Relaxed structures: Fm-3m Pd(110) on Ia-3 Mg3P2(110)

19 cells of Pd(110) on 2 of Mg3P2(110), with [1-1-6] along [001]; the film is strained by −0.4% and −0.4% in the plane and +0.7% along its normal. The learned potential PET-MAD placed the film on the substrate, for up to three pairs of terminations. DFT then relaxed up to 6 Å on each side of the interface, with the rest of the substrate held and the rest of the film rigid, and the same atoms of each slab alone.

The interface (Mg120P80Pd171), relaxed in r2SCAN+rVV10:
371
Lattice="6.91 9.7722 0 -13.82 9.7722 0 0 0 44.8" pbc="T T F"
P -8.395 6.042 6.593
P 1.97 6.042 6.593
P -1.824 8.316 6.781
P -5.279 18.088 6.781
Mg -7.907 10.848 6.883
Mg 2.458 10.848 6.883
P -8.902 13.149 6.858
P 1.463 13.149 6.858
P -1.976 1.398 7.014
Mg -5.966 5.837 6.978
Mg -4.086 9.114 6.977
Mg 6.279 9.114 6.977
P -5.431 11.17 7.014
Mg -9.421 15.609 6.978
Mg -0.38 6.368 7.125
Mg -3.835 16.14 7.125
Mg 2.368 3.721 7.244
Mg -1.087 13.493 7.244
Mg -3.045 3.669 7.341
Mg -6.5 13.441 7.341
Mg -11.23 9.647 8.619
Mg -0.865 9.647 8.619
Mg -7.958 7.288 8.726
Mg 2.407 7.288 8.726
P -5.291 7.511 8.734
P 5.074 7.511 8.734
Mg -0.622 2.533 8.903
P -1.613 4.895 8.948
Mg -2.764 7.211 8.926
Mg -4.077 12.305 8.903
P -5.068 14.667 8.948
Mg -6.219 16.983 8.926
P -8.682 9.751 8.994
P 1.684 9.751 8.994
Mg -6.133 9.912 9.238
Mg 4.232 9.912 9.238
P -11.965 12.056 9.2
P -1.6 12.056 9.2
Mg -9.35 12.225 9.24
Mg 1.015 12.225 9.24
Mg -5.83 6.312 10.932
P -1.575 8.423 10.907
Mg -9.285 16.084 10.932
P -5.03 18.195 10.907
Mg -2.82 3.701 10.96
Mg -0.594 6.023 11.045
Mg -6.275 13.473 10.96
Mg -4.049 15.795 11.045
P -1.575 1.45 11.099
P -8.458 6.345 11.099
P 1.907 6.345 11.099
P -5.03 11.222 11.099
Mg 2.387 3.877 11.186
Mg -9.437 8.777 11.244
Mg 0.928 8.777 11.244
Mg -1.068 13.649 11.186
P -5.334 3.797 11.287
Mg -12.872 10.724 11.253
Mg -2.507 10.724 11.253
P -8.789 13.569 11.287
Mg -5.944 9.771 12.928
Mg 4.421 9.771 12.928
P -1.891 5.002 13.004
Mg -2.626 7.52 12.983
P -5.346 14.774 13.004
Mg -6.081 17.292 12.983
Mg -9.536 11.928 13.149
Mg 0.829 11.928 13.149
P 1.728 2.443 13.204
P -5.183 7.329 13.204
P 5.183 7.329 13.204
P -1.728 12.215 13.204
Mg -0.829 2.73 13.258
Mg -4.284 12.502 13.258
Mg -7.739 7.138 13.425
Mg 2.626 7.138 13.425
P -8.474 9.657 13.404
P 1.891 9.657 13.404
Mg -4.421 4.887 13.479
Mg -7.876 14.659 13.479
P -1.564 1.106 15.12
P -5.019 10.878 15.12
Mg 2.489 3.903 15.181
Mg -0.966 5.868 15.183
Mg -12.765 10.787 15.236
Mg -2.4 10.787 15.236
Mg -0.966 13.675 15.181
Mg -4.421 15.641 15.183
P -1.891 8.32 15.32
P -8.801 13.206 15.32
P 1.564 13.206 15.32
P -5.346 18.092 15.32
Mg -9.76 8.662 15.404
Mg 0.605 8.662 15.404
P -8.801 6.223 15.519
P 1.564 6.223 15.519
Mg -4.51 8.374 15.457
Mg 5.855 8.374 15.457
Mg -7.515 10.977 15.458
Mg 2.85 10.977 15.458
Mg -1.055 2.413 17.214
P 1.564 2.558 17.236
Mg -4.284 4.79 17.16
Mg -4.51 12.185 17.214
P -1.891 12.331 17.236
Mg -7.739 14.562 17.16
P -1.728 4.886 17.435
Mg -7.515 7.458 17.381
Mg 2.85 7.458 17.381
P -8.638 9.772 17.435
P 1.728 9.772 17.435
P -5.183 14.658 17.435
Mg -9.76 12.087 17.49
Mg 0.605 12.087 17.49
P -5.019 7.214 17.635
P -8.474 16.986 17.635
Mg 0.829 4.982 17.711
Mg -2.4 7.36 17.657
Mg -2.626 14.755 17.711
Mg -5.855 17.132 17.657
P -5.019 3.549 19.351
Mg -9.76 8.568 19.413
Mg 0.605 8.568 19.413
Mg -12.765 11.17 19.414
Mg -2.4 11.17 19.414
P -8.474 13.322 19.351
Mg -7.515 10.882 19.467
Mg 2.85 10.882 19.467
P -1.564 1.452 19.551
P -8.474 6.338 19.551
P 1.891 6.338 19.551
Mg -4.51 8.757 19.635
Mg 5.855 8.757 19.635
P -5.019 11.225 19.551
Mg -2.489 3.904 19.688
Mg -5.944 5.869 19.69
Mg -5.944 13.676 19.688
Mg -9.399 15.642 19.69
P -12.256 8.666 19.751
P -1.891 8.666 19.751
P -8.793 9.896 21.409
Mg -9.608 12.398 21.424
Mg 0.779 12.369 21.377
Mg 0.93 4.881 21.461
Mg -2.498 14.687 21.488
P -8.575 17.012 21.53
P 1.575 9.896 21.551
Mg -5.947 16.838 21.638
Mg -2.594 7.04 21.682
Mg -7.724 7.643 21.739
Mg 2.666 7.659 21.692
P -1.727 12.184 21.742
Mg -0.95 2.306 21.789
P -5.14 7.545 21.78
Mg -11.268 9.801 21.841
Mg -4.285 12.15 21.808
P -5.008 14.601 21.845
P 1.645 2.414 21.929
P -1.623 4.727 22.022
Mg -0.962 9.737 21.967
Mg -9.344 15.481 23.334
Mg -5.802 5.864 23.449
P 1.968 6.01 23.519
Mg 5.814 8.554 23.458
Mg -7.686 10.76 23.48
P 1.678 13.235 23.546
P -8.375 5.961 23.575
P 4.99 10.871 23.724
P -8.725 13.13 23.66
P -5.335 18.381 23.764
P -1.767 8.23 23.852
Mg -4.193 9.081 23.868
Mg 2.417 10.766 23.903
Mg -6.221 13.787 23.918
Mg -0.463 6.028 24.029
P -5.164 11.411 23.967
Mg -0.93 13.161 24.047
Mg 0.554 1.2 24.177
Mg -2.679 3.552 24.314
Mg 2.543 3.655 24.5
Mg -3.395 16.945 24.852
P -8.752 16.726 25.401
P -8.404 9.169 25.461
Mg -0.135 9.141 25.746
Mg -3.692 13.05 25.811
Mg -2.805 6.817 25.853
Mg 2.292 6.895 25.889
Mg -6.488 17.57 25.858
Mg -5.594 4.001 25.963
Mg -7.687 6.376 25.975
Mg 4.867 9.726 26.04
Mg -10.901 9.942 26.014
Mg -6.298 10.789 26.079
Mg -8.5 13.156 26.138
P -1.065 4.777 26.328
P 1.061 2.339 26.382
P -5.224 15.256 26.427
P -4.633 8.625 26.508
P -1.689 11.283 26.458
P 2.99 11.707 26.537
Pd -1.369 2.389 27.037
Pd 1.26 4.655 27.003
Pd 2.38 9.447 26.973
Pd -1.183 13.521 26.971
Pd -3.274 4.333 27.091
Pd -5.152 6.381 27.072
Pd -0.381 6.88 27.132
Pd 0.643 11.474 27.134
Pd -7.562 15.397 27.06
Pd -6.907 8.514 27.241
Pd -3.016 15.475 27.195
Pd -2.273 8.974 27.289
Pd -13.399 10.017 27.251
Pd -8.698 10.598 27.29
Pd -4 10.963 27.328
Pd -10.664 12.454 27.251
Pd -5.93 13.142 27.25
Pd 4.291 7.537 27.443
Pd -4.609 17.58 27.412
Pd -10.08 14.861 28.487
Pd -5.677 4.071 28.581
Pd -7.524 6.049 28.569
Pd -2.781 6.632 28.619
Pd 1.906 7.114 28.588
Pd 0.124 9.158 28.599
Pd -0.963 4.615 28.718
Pd -9.224 8.169 28.657
Pd 4.909 9.845 28.674
Pd -11.086 10.184 28.722
Pd -6.367 10.832 28.734
Pd 3.067 11.798 28.748
Pd -8.25 12.875 28.704
Pd -3.508 13.274 28.673
Pd -7.091 17.555 28.695
Pd 0.85 2.515 28.77
Pd -4.611 8.662 28.8
Pd -1.625 11.283 28.764
Pd -5.338 15.367 28.799
Pd 1.438 4.864 30.039
Pd -5.165 6.335 30.029
Pd 2.489 9.435 29.994
Pd -1.108 13.598 30.024
Pd -7.733 15.168 30.025
Pd -2.928 15.643 30.044
Pd -1.498 2.304 30.11
Pd -3.326 4.348 30.067
Pd -0.403 6.914 30.051
Pd 4.303 7.433 30.062
Pd -6.958 8.416 30.083
Pd -2.215 8.944 30.102
Pd -13.492 10.003 30.121
Pd -8.746 10.514 30.07
Pd -4.022 11.017 30.137
Pd 0.711 11.516 30.07
Pd -10.578 12.58 30.065
Pd -5.873 13.081 30.116
Pd -4.74 17.712 30.14
Pd -5.67 4.067 31.437
Pd -0.934 4.604 31.448
Pd -7.5 6.116 31.436
Pd -2.773 6.642 31.442
Pd 1.962 7.161 31.431
Pd 0.151 9.214 31.439
Pd -10.039 14.885 31.42
Pd 0.88 2.552 31.468
Pd -9.298 8.193 31.453
Pd -4.596 8.682 31.468
Pd 4.855 9.732 31.454
Pd -11.114 10.264 31.474
Pd -6.402 10.759 31.476
Pd -1.651 11.289 31.461
Pd 3.046 11.775 31.454
Pd -8.231 12.827 31.462
Pd -3.476 13.35 31.457
Pd -5.321 15.394 31.467
Pd -7.142 17.445 31.457
Pd -1.491 2.277 32.85
Pd -3.309 4.334 32.85
Pd 1.419 4.849 32.85
Pd -5.128 6.392 32.85
Pd -0.4 6.906 32.85
Pd 4.328 7.42 32.85
Pd -6.946 8.449 32.85
Pd -2.218 8.963 32.85
Pd 2.51 9.478 32.85
Pd -13.492 9.992 32.85
Pd -8.764 10.506 32.85
Pd -4.037 11.021 32.85
Pd 0.691 11.535 32.85
Pd -10.583 12.564 32.85
Pd -5.855 13.078 32.85
Pd -1.127 13.592 32.85
Pd -7.673 15.135 32.85
Pd -2.946 15.649 32.85
Pd -4.764 17.707 32.85
Pd 0.874 2.535 34.204
Pd -5.672 4.078 34.204
Pd -0.944 4.593 34.204
Pd -7.491 6.136 34.204
Pd -2.763 6.65 34.204
Pd 1.965 7.164 34.204
Pd -9.309 8.193 34.204
Pd -4.581 8.707 34.204
Pd 0.147 9.222 34.204
Pd 4.875 9.736 34.204
Pd -11.128 10.25 34.204
Pd -6.4 10.765 34.204
Pd -1.672 11.279 34.204
Pd 3.056 11.793 34.204
Pd -8.218 12.822 34.204
Pd -3.49 13.336 34.204
Pd -10.036 14.879 34.204
Pd -5.309 15.394 34.204
Pd -7.127 17.451 34.204
Pd -1.488 2.278 35.583
Pd -3.306 4.335 35.583
Pd 1.422 4.849 35.583
Pd -5.125 6.393 35.583
Pd -0.397 6.907 35.583
Pd 4.331 7.421 35.583
Pd -6.943 8.45 35.583
Pd -2.215 8.964 35.583
Pd 2.513 9.478 35.583
Pd -13.489 9.993 35.583
Pd -8.762 10.507 35.583
Pd -4.034 11.021 35.583
Pd 0.694 11.536 35.583
Pd -10.58 12.564 35.583
Pd -5.852 13.079 35.583
Pd -1.124 13.593 35.583
Pd -7.671 15.136 35.583
Pd -2.943 15.65 35.583
Pd -4.761 17.708 35.583
Pd 0.878 2.534 36.998
Pd -5.668 4.077 36.998
Pd -0.94 4.591 36.998
Pd -7.487 6.134 36.998
Pd -2.759 6.648 36.998
Pd 1.969 7.163 36.998
Pd -9.305 8.191 36.998
Pd -4.577 8.706 36.998
Pd 0.151 9.22 36.998
Pd 4.879 9.734 36.998
Pd -11.123 10.249 36.998
Pd -6.395 10.763 36.998
Pd -1.667 11.277 36.998
Pd 3.06 11.792 36.998
Pd -8.214 12.82 36.998
Pd -3.486 13.335 36.998
Pd -10.032 14.878 36.998
Pd -5.304 15.392 36.998
Pd -7.123 17.449 36.998
Pd -1.485 2.277 38.278
Pd -3.304 4.334 38.278
Pd 1.424 4.848 38.278
Pd -5.122 6.391 38.278
Pd -0.394 6.906 38.278
Pd 4.334 7.42 38.278
Pd -6.94 8.449 38.278
Pd -2.212 8.963 38.278
Pd 2.515 9.477 38.278
Pd -13.487 9.992 38.278
Pd -8.759 10.506 38.278
Pd -4.031 11.02 38.278
Pd 0.697 11.535 38.278
Pd -10.577 12.563 38.278
Pd -5.849 13.078 38.278
Pd -1.121 13.592 38.278
Pd -7.668 15.135 38.278
Pd -2.94 15.649 38.278
Pd -4.758 17.707 38.278

The strained slab of Fm-3m Pd(110) alone (Pd171), relaxed in r2SCAN+rVV10:
171
Lattice="6.91 9.7722 0 -13.82 9.7722 0 0 0 24" pbc="T T F"
Pd -1.484 2.28 6.567
Pd -3.303 4.337 6.567
Pd 1.425 4.851 6.567
Pd -5.121 6.394 6.567
Pd -0.393 6.909 6.567
Pd 4.335 7.423 6.567
Pd -6.939 8.451 6.567
Pd -2.211 8.966 6.567
Pd 2.517 9.48 6.567
Pd -13.485 9.995 6.567
Pd -8.758 10.508 6.567
Pd -4.029 11.024 6.567
Pd 0.698 11.537 6.567
Pd -10.576 12.566 6.567
Pd -5.848 13.081 6.567
Pd -1.121 13.595 6.567
Pd -7.667 15.138 6.567
Pd -2.939 15.652 6.567
Pd -4.756 17.71 6.567
Pd 0.879 2.538 7.832
Pd -5.668 4.08 7.831
Pd -0.94 4.595 7.832
Pd -7.486 6.138 7.831
Pd -2.758 6.652 7.831
Pd 1.97 7.166 7.831
Pd -9.304 8.195 7.832
Pd -4.576 8.71 7.831
Pd 0.152 9.224 7.832
Pd 4.88 9.738 7.831
Pd -11.122 10.253 7.832
Pd -6.395 10.767 7.831
Pd -1.667 11.281 7.832
Pd 3.061 11.795 7.831
Pd -8.213 12.824 7.831
Pd -3.486 13.339 7.832
Pd -10.032 14.881 7.831
Pd -5.304 15.396 7.831
Pd -7.122 17.453 7.831
Pd -1.487 2.281 9.255
Pd -3.305 4.339 9.255
Pd 1.423 4.853 9.255
Pd -5.124 6.396 9.255
Pd -0.396 6.91 9.255
Pd 4.332 7.424 9.255
Pd -6.942 8.453 9.255
Pd -2.214 8.968 9.255
Pd 2.514 9.482 9.255
Pd -13.489 9.996 9.255
Pd -8.76 10.511 9.255
Pd -4.033 11.025 9.255
Pd 0.695 11.539 9.255
Pd -10.579 12.568 9.255
Pd -5.852 13.082 9.255
Pd -1.123 13.597 9.255
Pd -7.67 15.139 9.255
Pd -2.942 15.654 9.255
Pd -4.76 17.711 9.255
Pd 0.876 2.539 10.621
Pd -5.67 4.082 10.621
Pd -0.942 4.596 10.621
Pd -7.489 6.139 10.621
Pd -2.761 6.654 10.621
Pd 1.967 7.168 10.621
Pd -9.307 8.197 10.621
Pd -4.579 8.711 10.621
Pd 0.149 9.225 10.621
Pd 4.877 9.739 10.621
Pd -11.126 10.254 10.621
Pd -6.398 10.768 10.621
Pd -1.67 11.282 10.621
Pd 3.058 11.797 10.621
Pd -8.216 12.825 10.621
Pd -3.488 13.34 10.621
Pd -10.035 14.883 10.621
Pd -5.307 15.397 10.621
Pd -7.125 17.454 10.621
Pd -1.488 2.282 12.007
Pd -3.307 4.339 12.007
Pd 1.421 4.854 12.007
Pd -5.125 6.396 12.007
Pd -0.397 6.911 12.007
Pd 4.331 7.425 12.007
Pd -6.944 8.454 12.007
Pd -2.216 8.968 12.007
Pd 2.512 9.482 12.007
Pd -13.49 9.997 12.007
Pd -8.762 10.511 12.007
Pd -4.034 11.025 12.007
Pd 0.694 11.54 12.007
Pd -10.581 12.569 12.007
Pd -5.853 13.083 12.007
Pd -1.125 13.597 12.007
Pd -7.671 15.14 12.007
Pd -2.943 15.654 12.007
Pd -4.762 17.712 12.007
Pd 0.877 2.54 13.361
Pd -5.67 4.083 13.361
Pd -0.942 4.598 13.361
Pd -7.488 6.141 13.361
Pd -2.76 6.655 13.361
Pd 1.968 7.169 13.361
Pd -9.307 8.198 13.361
Pd -4.579 8.712 13.361
Pd 0.149 9.227 13.361
Pd 4.877 9.741 13.361
Pd -11.125 10.255 13.361
Pd -6.397 10.77 13.361
Pd -1.669 11.284 13.361
Pd 3.059 11.798 13.361
Pd -8.216 12.827 13.361
Pd -3.488 13.341 13.361
Pd -10.034 14.884 13.361
Pd -5.306 15.399 13.361
Pd -7.125 17.456 13.361
Pd -1.486 2.283 14.74
Pd -3.304 4.34 14.74
Pd 1.424 4.854 14.74
Pd -5.122 6.397 14.74
Pd -0.394 6.912 14.74
Pd 4.333 7.426 14.74
Pd -6.941 8.455 14.74
Pd -2.213 8.969 14.74
Pd 2.515 9.483 14.74
Pd -13.487 9.998 14.74
Pd -8.759 10.512 14.74
Pd -4.031 11.026 14.74
Pd 0.697 11.541 14.74
Pd -10.578 12.569 14.74
Pd -5.85 13.084 14.74
Pd -1.122 13.598 14.74
Pd -7.668 15.141 14.74
Pd -2.94 15.655 14.74
Pd -4.759 17.713 14.74
Pd 0.881 2.539 16.156
Pd -5.666 4.082 16.156
Pd -0.938 4.596 16.156
Pd -7.484 6.139 16.156
Pd -2.756 6.653 16.156
Pd 1.972 7.168 16.156
Pd -9.303 8.196 16.156
Pd -4.575 8.711 16.156
Pd 0.153 9.225 16.156
Pd 4.881 9.739 16.156
Pd -11.121 10.254 16.156
Pd -6.393 10.768 16.156
Pd -1.665 11.282 16.156
Pd 3.063 11.797 16.156
Pd -8.211 12.825 16.156
Pd -3.484 13.34 16.156
Pd -10.03 14.883 16.156
Pd -5.302 15.397 16.156
Pd -7.12 17.454 16.156
Pd -1.483 2.282 17.435
Pd -3.301 4.339 17.435
Pd 1.427 4.853 17.435
Pd -5.12 6.396 17.435
Pd -0.392 6.911 17.435
Pd 4.336 7.425 17.435
Pd -6.938 8.454 17.435
Pd -2.21 8.968 17.435
Pd 2.518 9.482 17.435
Pd -13.484 9.996 17.435
Pd -8.756 10.511 17.435
Pd -4.029 11.025 17.435
Pd 0.699 11.539 17.435
Pd -10.575 12.568 17.435
Pd -5.847 13.082 17.435
Pd -1.119 13.597 17.435
Pd -7.665 15.14 17.435
Pd -2.938 15.654 17.435
Pd -4.756 17.711 17.435

The interface (Mg120P80Pd171), relaxed in r2SCAN+rVV10:
371
Lattice="6.91 9.7722 0 -13.82 9.7722 0 0 0 44.8" pbc="T T F"
P -8.829 9.979 6.564
P 1.536 9.979 6.564
Mg 0.942 4.81 6.717
P -5.197 7.393 6.72
P 5.168 7.393 6.72
Mg -9.512 12.309 6.705
Mg 0.853 12.309 6.705
Mg -2.513 14.582 6.717
P -12.032 12.253 6.791
P -1.667 12.253 6.791
P -1.514 4.699 6.943
P -4.969 14.472 6.943
Mg -2.938 6.688 6.978
Mg -7.536 7.98 7.004
Mg 2.829 7.98 7.004
Mg -6.394 16.46 6.978
Mg -0.648 2.337 7.25
Mg -11.172 9.878 7.297
Mg -0.807 9.878 7.297
Mg -4.103 12.109 7.25
P -8.456 6.114 8.617
P 1.909 6.114 8.617
Mg -5.817 5.986 8.72
Mg -4.47 8.783 8.685
Mg 5.895 8.783 8.685
Mg -9.272 15.758 8.72
P -1.925 8.296 8.85
Mg -7.906 10.779 8.753
Mg 2.459 10.779 8.753
P -5.38 18.069 8.85
P -8.758 13.287 8.926
P 1.607 13.287 8.926
Mg -2.806 3.778 8.986
Mg -0.598 6.092 9.025
Mg -6.261 13.55 8.986
Mg -4.053 15.864 9.025
P -1.9 1.343 9.121
Mg 2.455 3.569 9.06
P -5.355 11.115 9.121
Mg -1 13.341 9.06
Mg -11.202 9.653 10.748
Mg -0.837 9.653 10.748
Mg -7.944 7.316 10.802
Mg 2.421 7.316 10.802
P -5.357 7.455 10.832
P 5.008 7.455 10.832
Mg -0.607 2.58 10.989
P -1.721 4.902 11.025
P -8.642 9.781 11.028
P 1.723 9.781 11.028
Mg -4.062 12.352 10.989
P -5.176 14.675 11.025
Mg -2.875 7.204 11.076
Mg -6.33 16.976 11.076
P -11.927 12.105 11.199
P -1.561 12.105 11.199
Mg -9.31 12.246 11.233
Mg 1.055 12.246 11.233
Mg -6.081 9.868 11.287
Mg 4.284 9.868 11.287
P -11.929 8.435 12.928
P -1.564 8.435 12.928
Mg -2.85 3.682 12.989
Mg -0.605 5.996 13.043
Mg -5.855 6.284 12.99
Mg -6.305 13.454 12.989
Mg -4.06 15.768 13.043
Mg -9.31 16.056 12.99
P -1.564 1.452 13.127
P -8.474 6.338 13.127
P 1.891 6.338 13.127
P -5.019 11.225 13.127
Mg 2.4 3.871 13.211
Mg -1.055 13.643 13.211
P -5.346 3.78 13.327
Mg -9.399 8.79 13.264
Mg 0.966 8.79 13.264
Mg -12.854 10.755 13.266
Mg -2.489 10.755 13.266
P -8.801 13.552 13.327
P -1.891 5.002 15.043
Mg -2.626 7.52 15.022
Mg -5.944 9.771 14.967
Mg 4.421 9.771 14.967
P -5.346 14.774 15.043
Mg -6.081 17.292 15.022
P 1.728 2.443 15.243
P -5.183 7.329 15.243
P 5.183 7.329 15.243
Mg -9.536 11.928 15.189
Mg 0.829 11.928 15.189
P -1.728 12.215 15.243
Mg -0.829 2.73 15.298
Mg -4.284 12.502 15.298
P -8.474 9.657 15.443
P 1.891 9.657 15.443
Mg -4.421 4.887 15.519
Mg -7.739 7.138 15.464
Mg 2.626 7.138 15.464
Mg -7.876 14.659 15.519
P -1.564 1.106 17.159
Mg 2.489 3.903 17.22
Mg -0.966 5.868 17.222
P -5.019 10.878 17.159
Mg -0.966 13.675 17.22
Mg -4.421 15.641 17.222
Mg -12.765 10.787 17.275
Mg -2.4 10.787 17.275
P -1.891 8.32 17.359
Mg -9.76 8.662 17.443
Mg 0.605 8.662 17.443
P -8.801 13.206 17.359
P 1.564 13.206 17.359
P -5.346 18.092 17.359
Mg -4.51 8.374 17.496
Mg 5.855 8.374 17.496
Mg -7.515 10.977 17.497
Mg 2.85 10.977 17.497
P -8.801 6.223 17.559
P 1.564 6.223 17.559
Mg -4.284 4.79 19.199
Mg -7.739 14.562 19.199
Mg -1.055 2.413 19.254
P 1.564 2.558 19.275
Mg -4.51 12.185 19.254
P -1.891 12.331 19.275
Mg -7.515 7.458 19.42
Mg 2.85 7.458 19.42
P -1.728 4.886 19.475
P -8.638 9.772 19.475
P 1.728 9.772 19.475
Mg -9.76 12.087 19.529
Mg 0.605 12.087 19.529
P -5.183 14.658 19.475
P -5.019 7.214 19.674
Mg -2.4 7.36 19.696
P -8.474 16.986 19.674
Mg -5.855 17.132 19.696
Mg 0.829 4.982 19.75
Mg -2.626 14.755 19.75
P -5.003 3.554 21.364
Mg -9.807 8.617 21.424
Mg -12.772 11.089 21.425
P -8.469 13.347 21.351
P -8.531 6.339 21.51
Mg 0.55 8.537 21.502
Mg -7.504 10.927 21.454
Mg 2.872 10.856 21.532
Mg -2.383 11.11 21.455
P 1.972 6.332 21.558
Mg -4.493 8.734 21.645
Mg 5.876 8.84 21.629
P -1.559 1.532 21.666
Mg -2.485 3.961 21.71
Mg -5.976 5.848 21.718
P -5.023 11.188 21.655
Mg -5.944 13.626 21.683
Mg -9.276 15.712 21.816
P -1.93 8.645 21.927
P -5.335 18.348 21.939
Mg 0.761 12.289 23.32
Mg -2.591 14.687 23.342
Mg 1.031 4.88 23.36
Mg -9.579 12.483 23.41
Mg -7.807 7.61 23.473
P 1.486 9.836 23.508
P -8.702 9.97 23.524
P 1.698 2.425 23.551
Mg 2.736 7.675 23.606
P -1.713 12.294 23.601
P -5.333 7.414 23.678
P 5.27 7.668 23.721
P -1.504 5.017 23.767
Mg -2.826 7.211 23.898
P -5.148 14.374 23.887
Mg -6.16 16.673 23.872
Mg -4.157 12.026 24.005
Mg -0.848 2.497 24.073
Mg -11.369 9.757 24.139
Mg -1.034 9.849 24.378
Mg -6.181 9.593 24.801
P 2.043 5.957 25.445
P -8.646 6.418 25.41
P 1.519 13.044 25.535
P -9.033 13.816 25.513
Mg -3.145 4.266 25.556
Mg 6.435 9.426 25.751
Mg -5.773 6.185 25.949
Mg 4.496 6.786 25.935
Mg -11.413 12.498 25.946
Mg -3.904 15.167 25.942
Mg -0.562 6.133 26.013
Mg 1.865 9.606 26.018
Mg -1.284 13.062 26.032
Mg -6.501 13.254 25.962
Mg -9.028 10.01 26.08
P -2.495 8.405 26.306
P -4.663 10.987 26.376
P -5.365 17.44 26.417
P -1.941 1.88 26.459
Pd -11.653 9.88 26.942
Pd -9.893 7.7 27.037
Pd -4.837 8.62 27.045
Pd -2.36 10.755 26.992
Pd 3.267 4.847 27.123
Pd -0.4 8.845 27.139
Pd 0.261 2.047 27.2
Pd -3.169 6.358 27.201
Pd -6.793 10.602 27.223
Pd 2.692 11.776 27.16
Pd 4.348 9.501 27.292
Pd -8.762 12.456 27.315
Pd -4.006 13.004 27.318
Pd -1.426 4.13 27.412
Pd 1.547 7.034 27.355
Pd -7.976 5.782 27.458
Pd 0.771 13.669 27.544
Pd -5.843 15.239 27.492
Pd -7.5 17.281 27.473
Pd -7.383 8.224 28.498
Pd 0.144 11.207 28.499
Pd 0.964 4.529 28.596
Pd -9.284 10.144 28.647
Pd -11.149 12.173 28.585
Pd -5.523 6.268 28.658
Pd -0.85 6.554 28.689
Pd 3.888 7.192 28.689
Pd 2.005 9.283 28.69
Pd -6.375 12.853 28.723
Pd -1.672 13.192 28.705
Pd -8.223 14.85 28.683
Pd -3.755 4.168 28.774
Pd -2.667 8.633 28.756
Pd 6.79 9.732 28.782
Pd -4.522 10.754 28.807
Pd -3.438 15.293 28.755
Pd -5.134 17.505 28.814
Pd -2.006 1.952 28.862
Pd 3.269 4.795 30.022
Pd 0.412 2.279 30.091
Pd -7.93 5.843 30.08
Pd -3.219 6.39 30.134
Pd 1.499 6.881 30.064
Pd -9.695 7.894 30.061
Pd -5.073 8.446 30.091
Pd -0.313 8.939 30.052
Pd 4.369 9.435 30.141
Pd -11.571 9.993 30.109
Pd -6.926 10.468 30.064
Pd -2.141 10.972 30.088
Pd 2.505 11.536 30.071
Pd -8.751 12.507 30.056
Pd 0.739 13.581 30.128
Pd -1.395 4.323 30.155
Pd -3.992 13.049 30.152
Pd -5.81 15.113 30.183
Pd -7.6 17.162 30.164
Pd 0.201 11.245 31.445
Pd -1.983 1.996 31.507
Pd -3.792 4.053 31.497
Pd 0.958 4.582 31.461
Pd -5.595 6.12 31.473
Pd -0.858 6.643 31.485
Pd 3.832 7.119 31.476
Pd -7.415 8.164 31.451
Pd -2.69 8.694 31.482
Pd 2.015 9.19 31.479
Pd 6.767 9.725 31.502
Pd -9.237 10.222 31.477
Pd -4.529 10.729 31.495
Pd -11.063 12.288 31.466
Pd -6.368 12.773 31.487
Pd -1.611 13.306 31.483
Pd -8.192 14.827 31.465
Pd -3.405 15.378 31.491
Pd -5.21 17.443 31.49
Pd 0.393 2.253 32.877
Pd -1.425 4.31 32.877
Pd 3.303 4.824 32.877
Pd -7.972 5.853 32.877
Pd -3.244 6.367 32.877
Pd 1.484 6.882 32.877
Pd -9.79 7.91 32.877
Pd -5.062 8.425 32.877
Pd -0.334 8.939 32.877
Pd 4.394 9.453 32.877
Pd -11.609 9.967 32.877
Pd -6.881 10.482 32.877
Pd -2.153 10.996 32.877
Pd 2.575 11.51 32.877
Pd -8.699 12.539 32.877
Pd -3.971 13.053 32.877
Pd 0.757 13.568 32.877
Pd -5.79 15.111 32.877
Pd -7.608 17.168 32.877
Pd -1.97 1.997 34.23
Pd -3.788 4.054 34.23
Pd 0.94 4.568 34.23
Pd -5.607 6.111 34.23
Pd -0.879 6.626 34.23
Pd 3.849 7.14 34.23
Pd -7.425 8.169 34.23
Pd -2.697 8.683 34.23
Pd 2.031 9.197 34.23
Pd 6.759 9.712 34.23
Pd -9.244 10.226 34.23
Pd -4.516 10.74 34.23
Pd 0.212 11.255 34.23
Pd -11.062 12.283 34.23
Pd -6.334 12.798 34.23
Pd -1.606 13.312 34.23
Pd -8.153 14.855 34.23
Pd -3.425 15.369 34.23
Pd -5.243 17.427 34.23
Pd 0.396 2.253 35.609
Pd -1.423 4.311 35.609
Pd 3.305 4.825 35.609
Pd -7.969 5.854 35.609
Pd -3.241 6.368 35.609
Pd 1.487 6.882 35.609
Pd -9.787 7.911 35.609
Pd -5.059 8.425 35.609
Pd -0.331 8.94 35.609
Pd 4.397 9.454 35.609
Pd -11.606 9.968 35.609
Pd -6.878 10.483 35.609
Pd -2.15 10.997 35.609
Pd 2.578 11.511 35.609
Pd -8.696 12.54 35.609
Pd -3.968 13.054 35.609
Pd 0.76 13.569 35.609
Pd -5.787 15.112 35.609
Pd -7.605 17.169 35.609
Pd -1.966 1.995 37.025
Pd -3.784 4.053 37.025
Pd 0.944 4.567 37.025
Pd -5.603 6.11 37.025
Pd -0.875 6.624 37.025
Pd 3.853 7.138 37.025
Pd -7.421 8.167 37.025
Pd -2.693 8.681 37.025
Pd 2.035 9.196 37.025
Pd 6.763 9.71 37.025
Pd -9.239 10.224 37.025
Pd -4.512 10.739 37.025
Pd 0.216 11.253 37.025
Pd -11.058 12.282 37.025
Pd -6.33 12.796 37.025
Pd -1.602 13.31 37.025
Pd -8.148 14.853 37.025
Pd -3.421 15.368 37.025
Pd -5.239 17.425 37.025
Pd 0.399 2.252 38.304
Pd -1.42 4.31 38.304
Pd 3.308 4.824 38.304
Pd -7.966 5.853 38.304
Pd -3.238 6.367 38.304
Pd 1.49 6.881 38.304
Pd -9.784 7.91 38.304
Pd -5.057 8.424 38.304
Pd -0.329 8.939 38.304
Pd 4.399 9.453 38.304
Pd -11.603 9.967 38.304
Pd -6.875 10.482 38.304
Pd -2.147 10.996 38.304
Pd 2.581 11.51 38.304
Pd -8.693 12.539 38.304
Pd -3.966 13.053 38.304
Pd 0.762 13.568 38.304
Pd -5.784 15.11 38.304
Pd -7.602 17.168 38.304
